Relaxed crystal structures

SmHO (F-43m), relaxed in r2SCAN:
{"group": "F-43m", "cell": {"a": 5.437}, "sites": [["Sm", "4a", 0, 0, 0], ["O", "4c", 0.25, 0.25, 0.25], ["H", "4d", 0.75, 0.75, 0.75]]}

RbSmO2 (R-3m), relaxed in r2SCAN:
{"group": "R-3m", "cell": {"a": 3.582, "c": 19.619}, "sites": [["Rb", "3a", 0, 0, 0], ["Sm", "3b", 0, 0, 0.5], ["O", "6c", 0, 0, 0.2267]]}

Sm3AuO6 (P-1), relaxed in r2SCANh:
{"group": "P-1", "cell": {"a": 3.718, "b": 5.618, "c": 7.063, "alpha": 90.7, "beta": 102.98, "gamma": 91.08}, "sites": [["Sm", "1a", 0, 0, 0], ["Sm", "2i", 0.39, 0.4711, 0.7333], ["Au", "1b", 0, 0, 0.5], ["O", "2i", 0.1283, 0.793, 0.2957], ["O", "2i", 0.1552, 0.2994, 0.384], ["O", "2i", 0.4834, 0.7441, 0.9791]]}

SmRhO3 (Pnma), relaxed in r2SCAN:
{"group": "Pnma", "cell": {"a": 5.814, "b": 7.701, "c": 5.298}, "sites": [["Sm", "4c", 0.0806, 0.25, 0.4723], ["Rh", "4a", 0, 0, 0], ["O", "4c", 0.4599, 0.25, 0.6184], ["O", "8d", 0.1938, 0.5557, 0.6813]]}
